Relaxed surfaces of Sr3Ni4Ir2As6 (Immm)

Miller indices refer to the conventional cell with roughly a = 4.1 Å, b = 11.2 Å, c = 12.5 Å. A slab's termination, or an adsorbate's site, needn't be the most stable one. Unless it was free, the lattice is the bulk crystal's, which may come from another functional.

A (011) slab (12 As, 4 Ir, 8 Ni and 6 Sr atoms), relaxed in RPBE:
30
Lattice="4.2029 0 0 2.1015 8.4928 0 0 0 30.4959" pbc="T T F"
As 4.203 4.958 7.868
Ni 4.203 2.602 8.045
As 2.101 1.608 8.217
Sr 2.101 7.495 8.411
Ir 2.101 4.067 8.882
Ni 4.203 5.451 10.163
As 4.203 7.85 10.813
Sr 4.203 2.185 11.064
As 2.101 5.024 11.187
Ni 2.101 7.41 11.84
Ir 2.101 0.348 13.133
As 2.101 2.756 13.831
Sr 4.203 5.321 13.786
As 2.101 7.96 14.107
Ni 4.203 1.787 14.377
Ni 2.101 3.639 16.118
As 2.101 5.959 16.389
Sr 2.101 0.106 16.71
As 4.203 2.67 16.665
Ir 4.203 5.078 17.363
Ni 2.101 6.509 18.656
As 4.203 0.402 19.309
Sr 2.101 3.241 19.432
As 4.203 6.069 19.682
Ni 4.203 8.468 20.333
Ir 4.203 1.359 21.614
Sr 2.101 6.424 22.085
As 4.203 3.818 22.279
Ni 2.101 2.824 22.451
As 2.101 0.468 22.628

A (011) slab with H added as an adsorbate (24 As, 1 H, 8 Ir, 16 Ni and 12 Sr atoms), relaxed in RPBE with the first 30 atoms held:
61
Lattice="8.4058 0 0 2.1015 8.4928 0 0 0 30.4959" pbc="T T F"
As 4.203 4.958 6.618
As 8.406 4.958 6.618
Ni 4.203 2.602 6.795
Ni 8.406 2.602 6.795
As 2.101 1.608 6.967
As 6.304 1.608 6.967
Sr 2.101 7.495 7.161
Sr 6.304 7.495 7.161
Ir 2.101 4.067 7.632
Ir 6.304 4.067 7.632
Ni 4.203 5.451 8.913
Ni 8.406 5.451 8.913
As 4.203 7.85 9.563
As 8.406 7.85 9.563
Sr 4.203 2.185 9.814
Sr 8.406 2.185 9.814
As 2.101 5.024 9.937
As 6.304 5.024 9.937
Ni 2.101 7.41 10.59
Ni 6.304 7.41 10.59
Ir 2.101 0.348 11.883
Ir 6.304 0.348 11.883
Sr 4.203 5.321 12.536
Sr 8.406 5.321 12.536
As 2.101 2.756 12.581
As 6.304 2.756 12.581
As 2.101 7.96 12.857
As 6.304 7.96 12.857
Ni 4.203 1.787 13.127
Ni 8.406 1.787 13.127
Ni 2.138 3.649 14.868
Ni 6.343 3.648 14.859
As 2.13 5.97 15.147
As 6.333 5.967 15.144
Sr 6.323 0.109 15.449
As 4.237 2.681 15.412
As 8.441 2.674 15.414
Sr 2.122 0.113 15.458
Ir 4.232 5.09 16.115
Ir 8.434 5.083 16.112
Ni 2.128 6.519 17.416
Ni 6.342 6.52 17.411
As 4.206 0.408 18.065
As 8.42 0.409 18.068
Sr 6.324 3.229 18.139
Sr 2.124 3.249 18.184
As 4.236 6.092 18.431
As 8.434 6.064 18.434
Ni 2.11 -0.001 19.094
Ni 8.412 8.466 19.068
Ir 4.203 1.411 20.366
Ir 8.437 1.412 20.364
Sr 6.315 6.465 20.834
Sr 2.125 6.429 20.864
As 4.245 3.841 20.955
As 8.395 3.841 20.96
Ni 6.32 2.84 21.232
As 6.322 0.488 21.348
As 2.117 0.512 21.393
Ni 2.116 2.927 21.409
H 2.123 3.979 22.497

A (011) slab with H added as an adsorbate (24 As, 1 H, 8 Ir, 16 Ni and 12 Sr atoms), relaxed in RPBE with the first 30 atoms held:
61
Lattice="8.4058 0 0 2.1015 8.4928 0 0 0 30.4959" pbc="T T F"
As 4.203 4.958 6.618
As 8.406 4.958 6.618
Ni 4.203 2.602 6.795
Ni 8.406 2.602 6.795
As 2.101 1.608 6.967
As 6.304 1.608 6.967
Sr 2.101 7.495 7.161
Sr 6.304 7.495 7.161
Ir 2.101 4.067 7.632
Ir 6.304 4.067 7.632
Ni 4.203 5.451 8.913
Ni 8.406 5.451 8.913
As 4.203 7.85 9.563
As 8.406 7.85 9.563
Sr 4.203 2.185 9.814
Sr 8.406 2.185 9.814
As 2.101 5.024 9.937
As 6.304 5.024 9.937
Ni 2.101 7.41 10.59
Ni 6.304 7.41 10.59
Ir 2.101 0.348 11.883
Ir 6.304 0.348 11.883
Sr 4.203 5.321 12.536
Sr 8.406 5.321 12.536
As 2.101 2.756 12.581
As 6.304 2.756 12.581
As 2.101 7.96 12.857
As 6.304 7.96 12.857
Ni 4.203 1.787 13.127
Ni 8.406 1.787 13.127
Ni 2.111 3.646 14.86
Ni 6.328 3.638 14.867
As 2.095 5.967 15.126
As 6.334 5.953 15.16
As 4.217 2.688 15.411
As 8.422 2.662 15.424
Sr 2.12 0.104 15.46
Sr 6.308 0.102 15.469
Ir 4.211 5.111 16.084
Ir 8.421 5.059 16.143
Ni 2.121 6.445 17.425
Ni 6.308 6.563 17.414
As 4.22 0.456 17.987
As 8.423 0.324 18.069
Sr 2.145 3.194 18.16
Sr 6.293 3.238 18.16
As 4.226 6.026 18.446
As 8.409 6.082 18.435
Ni 6.27 0.002 19.094
Ni 4.274 8.455 19.095
Ir 8.426 1.384 20.287
Ir 4.225 1.225 20.625
Sr 2.117 6.382 20.831
As 4.221 3.814 20.883
As 8.427 3.843 20.948
Sr 6.325 6.395 20.862
Ni 2.101 2.803 21.142
Ni 6.344 2.808 21.142
As 2.003 0.4 21.402
As 6.444 0.402 21.409
H 4.221 1.345 22.213

A (011) slab with S added as an adsorbate (24 As, 8 Ir, 16 Ni, 1 S and 12 Sr atoms), relaxed in RPBE with the first 30 atoms held:
61
Lattice="8.4058 0 0 2.1015 8.4928 0 0 0 30.4959" pbc="T T F"
As 4.203 4.958 6.618
As 8.406 4.958 6.618
Ni 4.203 2.602 6.795
Ni 8.406 2.602 6.795
As 2.101 1.608 6.967
As 6.304 1.608 6.967
Sr 2.101 7.495 7.161
Sr 6.304 7.495 7.161
Ir 2.101 4.067 7.632
Ir 6.304 4.067 7.632
Ni 4.203 5.451 8.913
Ni 8.406 5.451 8.913
As 4.203 7.85 9.563
As 8.406 7.85 9.563
Sr 4.203 2.185 9.814
Sr 8.406 2.185 9.814
As 2.101 5.024 9.937
As 6.304 5.024 9.937
Ni 2.101 7.41 10.59
Ni 6.304 7.41 10.59
Ir 2.101 0.348 11.883
Ir 6.304 0.348 11.883
Sr 4.203 5.321 12.536
Sr 8.406 5.321 12.536
As 2.101 2.756 12.581
As 6.304 2.756 12.581
As 2.101 7.96 12.857
As 6.304 7.96 12.857
Ni 4.203 1.787 13.127
Ni 8.406 1.787 13.127
Ni 2.007 3.642 14.855
Ni 6.208 3.662 14.868
As 2.048 5.956 15.157
As 6.214 5.979 15.186
Sr 2.068 0.107 15.434
Sr 6.28 0.111 15.439
As 4.118 2.67 15.408
As 8.31 2.684 15.409
Ir 8.329 5.113 16.114
Ir 4.129 5.068 16.172
Ni 1.957 6.465 17.435
Ni 6.16 6.566 17.446
As 0.134 0.306 18.068
As 4.341 0.423 18.081
Sr 2.069 3.215 18.109
Sr 6.306 3.25 18.151
As 8.283 6.031 18.462
As 4.085 6.074 18.466
Ni 4.362 8.434 19.117
Ni 8.539 8.417 19.116
Ir 8.51 1.301 20.326
Ir 4.319 1.217 20.419
As 8.483 3.81 20.711
Ni 2.2 2.817 21.038
As 4.306 3.745 21.035
Sr 2.182 6.384 21.045
Ni 6.401 2.769 21.098
Sr 6.327 6.39 21.062
As 6.444 0.448 21.43
As 2.168 0.522 21.429
S 4.259 5.318 22.771

A (011) slab with S added as an adsorbate (24 As, 8 Ir, 16 Ni, 1 S and 12 Sr atoms), relaxed in RPBE with the first 30 atoms held:
61
Lattice="8.4058 0 0 2.1015 8.4928 0 0 0 30.4959" pbc="T T F"
As 4.203 4.958 6.618
As 8.406 4.958 6.618
Ni 4.203 2.602 6.795
Ni 8.406 2.602 6.795
As 2.101 1.608 6.967
As 6.304 1.608 6.967
Sr 2.101 7.495 7.161
Sr 6.304 7.495 7.161
Ir 2.101 4.067 7.632
Ir 6.304 4.067 7.632
Ni 4.203 5.451 8.913
Ni 8.406 5.451 8.913
As 4.203 7.85 9.563
As 8.406 7.85 9.563
Sr 4.203 2.185 9.814
Sr 8.406 2.185 9.814
As 2.101 5.024 9.937
As 6.304 5.024 9.937
Ni 2.101 7.41 10.59
Ni 6.304 7.41 10.59
Ir 2.101 0.348 11.883
Ir 6.304 0.348 11.883
Sr 4.203 5.321 12.536
Sr 8.406 5.321 12.536
As 2.101 2.756 12.581
As 6.304 2.756 12.581
As 2.101 7.96 12.857
As 6.304 7.96 12.857
Ni 4.203 1.787 13.127
Ni 8.406 1.787 13.127
Ni 2.016 3.65 14.88
Ni 6.208 3.623 14.856
As 6.24 5.937 15.141
As 2.051 5.97 15.181
Sr 2.08 0.108 15.442
Sr 6.278 0.102 15.419
As 4.113 2.663 15.424
As 8.328 2.669 15.406
Ir 8.342 5.077 16.119
Ir 4.141 5.07 16.151
Ni 6.147 6.497 17.405
Ni 1.9 6.581 17.429
As 4.356 0.343 18.046
As 0.177 0.417 18.054
Sr 6.327 3.198 18.121
Sr 2.107 3.248 18.212
As 8.247 6.032 18.446
As 4.052 6.137 18.423
Ni 8.605 8.421 19.061
Ni 4.367 8.489 19.1
Ir 4.348 1.214 20.38
Ir 8.558 1.399 20.354
As 4.347 3.646 20.792
As 8.434 3.859 20.89
Sr 6.261 6.366 20.907
Sr 2.106 6.473 20.919
Ni 6.42 2.758 21.161
As 6.445 0.435 21.373
As 2.2 0.521 21.416
Ni 2.117 2.893 21.444
S 3.251 4.455 22.7

A (011) slab (24 As, 8 Ir, 16 Ni and 12 Sr atoms), relaxed in RPBE with the first 30 atoms held:
60
Lattice="8.4058 0 0 2.1015 8.4928 0 0 0 30.4959" pbc="T T F"
As 4.203 4.958 6.618
As 8.406 4.958 6.618
Ni 4.203 2.602 6.795
Ni 8.406 2.602 6.795
As 2.101 1.608 6.967
As 6.304 1.608 6.967
Sr 2.101 7.495 7.161
Sr 6.304 7.495 7.161
Ir 2.101 4.067 7.632
Ir 6.304 4.067 7.632
Ni 4.203 5.451 8.913
Ni 8.406 5.451 8.913
As 4.203 7.85 9.563
As 8.406 7.85 9.563
Sr 4.203 2.185 9.814
Sr 8.406 2.185 9.814
As 2.101 5.024 9.937
As 6.304 5.024 9.937
Ni 2.101 7.41 10.59
Ni 6.304 7.41 10.59
Ir 2.101 0.348 11.883
Ir 6.304 0.348 11.883
Sr 4.203 5.321 12.536
Sr 8.406 5.321 12.536
As 2.101 2.756 12.581
As 6.304 2.756 12.581
As 2.101 7.96 12.857
As 6.304 7.96 12.857
Ni 4.203 1.787 13.127
Ni 8.406 1.787 13.127
Ni 2.132 3.647 14.863
Ni 6.335 3.647 14.863
As 2.121 5.966 15.142
As 6.324 5.967 15.141
Sr 2.114 0.114 15.449
Sr 6.317 0.113 15.449
As 4.231 2.68 15.413
As 8.434 2.68 15.414
Ir 4.224 5.089 16.114
Ir 8.427 5.089 16.114
Ni 2.134 6.523 17.41
Ni 6.337 6.523 17.409
As 4.187 0.415 18.06
As 8.391 0.416 18.059
Sr 2.112 3.254 18.172
Sr 6.315 3.254 18.171
As 4.233 6.072 18.435
As 8.435 6.071 18.435
Ni 4.185 8.477 19.079
Ni 8.388 8.476 19.078
Ir 4.193 1.387 20.356
Ir 8.396 1.388 20.355
Sr 2.103 6.451 20.836
Sr 6.307 6.45 20.837
As 4.196 3.844 21.026
As 8.399 3.844 21.022
Ni 2.093 2.851 21.194
Ni 6.296 2.852 21.193
As 2.094 0.492 21.371
As 6.297 0.493 21.37

A (011) slab (12 As, 4 Ir, 8 Ni and 6 Sr atoms), relaxed in r2SCAN:
30
Lattice="4.1186 0 0 2.0593 8.3697 0 0 0 30.2824" pbc="T T F"
As 4.119 4.674 7.88
Ni 4.119 2.351 8.047
As 2.059 1.359 8.19
Sr 2.059 7.167 8.358
Ir 2.059 3.773 8.874
Ni 4.119 5.13 10.142
As 4.119 7.48 10.748
Sr 4.119 1.906 11.014
As 2.059 4.709 11.148
Ni 2.059 7.05 11.762
Ir 2.059 0.076 13.039
Sr 4.119 4.965 13.706
As 2.059 2.442 13.756
As 2.059 7.562 13.997
Ni 4.119 1.471 14.272
Ni 2.059 3.257 16.01
As 2.059 5.536 16.286
As 4.119 2.286 16.527
Sr 4.119 8.133 16.576
Ir 4.119 4.652 17.243
Ni 2.059 6.047 18.52
As 4.119 0.018 19.134
Sr 2.059 2.822 19.269
As 4.119 5.617 19.534
Ni 4.119 7.967 20.141
Ir 4.119 0.955 21.409
Sr 2.059 5.931 21.924
As 4.119 3.369 22.092
Ni 2.059 2.377 22.235
As 2.059 0.053 22.402

A (130) slab (24 As, 8 Ir, 16 Ni and 12 Sr atoms), relaxed in r2SCAN:
60
Lattice="10.4029 0 0 2.9082 9.9881 0 0 0 25.151" pbc="T T F"
As 6.381 4.788 8.042
Ir 8.287 6.218 8.139
As 10.236 4.931 8.227
As 7.596 8.449 8.227
Ni 10.582 2.707 8.34
Ni 5.557 9.403 8.34
As 8.657 1.422 8.452
Sr 5.552 1.516 8.529
As 2.189 1.642 8.474
Sr 3.008 4.907 8.529
As 3.785 7.915 8.452
Sr 10.94 8.209 8.587
Ni 8.241 3.704 9.026
Ni 5.86 6.877 9.026
Ir 0.287 0.215 9.17
Ir 5.786 4.342 10.365
Ni 8.154 0.702 10.645
Ni 2.954 7.633 10.645
As 3.845 2.885 10.821
As 11.779 6.046 11.145
As 9.097 9.619 11.145
As 7.69 2.98 11.173
Sr 10.923 3.023 11.249
Sr 8.401 6.304 11.212
As 5.011 6.55 11.173
Sr 5.956 9.642 11.249
As 12.966 9.73 11.461
Ni 5.704 1.932 11.783
Ni 3.45 4.936 11.783
Ir 11.021 8.27 11.944
Ir 3.371 2.53 13.207
Ni 10.943 5.863 13.368
Ni 8.688 8.867 13.368
As 1.426 1.07 13.69
Sr 8.436 1.158 13.902
Sr 5.991 4.496 13.939
Sr 3.47 7.776 13.902
As 5.295 1.18 14.006
As 9.381 4.249 13.978
As 2.614 4.754 14.006
As 6.702 7.819 13.978
As 10.548 7.915 14.33
Ni 3.33 0.109 14.506
Ni 1.036 3.167 14.506
Ir 8.606 6.458 14.786
Ir 0.795 0.596 15.981
Ni 8.533 3.923 16.125
Ni 6.152 7.096 16.125
Sr 3.452 2.59 16.564
Sr 11.385 5.892 16.622
Sr 8.84 9.284 16.622
As 10.607 2.885 16.699
As 12.203 9.157 16.677
As 5.735 9.378 16.699
Ni 8.835 1.396 16.811
Ni 3.81 8.093 16.811
As 6.796 2.35 16.924
As 4.156 5.868 16.924
Ir 6.106 4.581 17.012
As 8.011 6.011 17.109
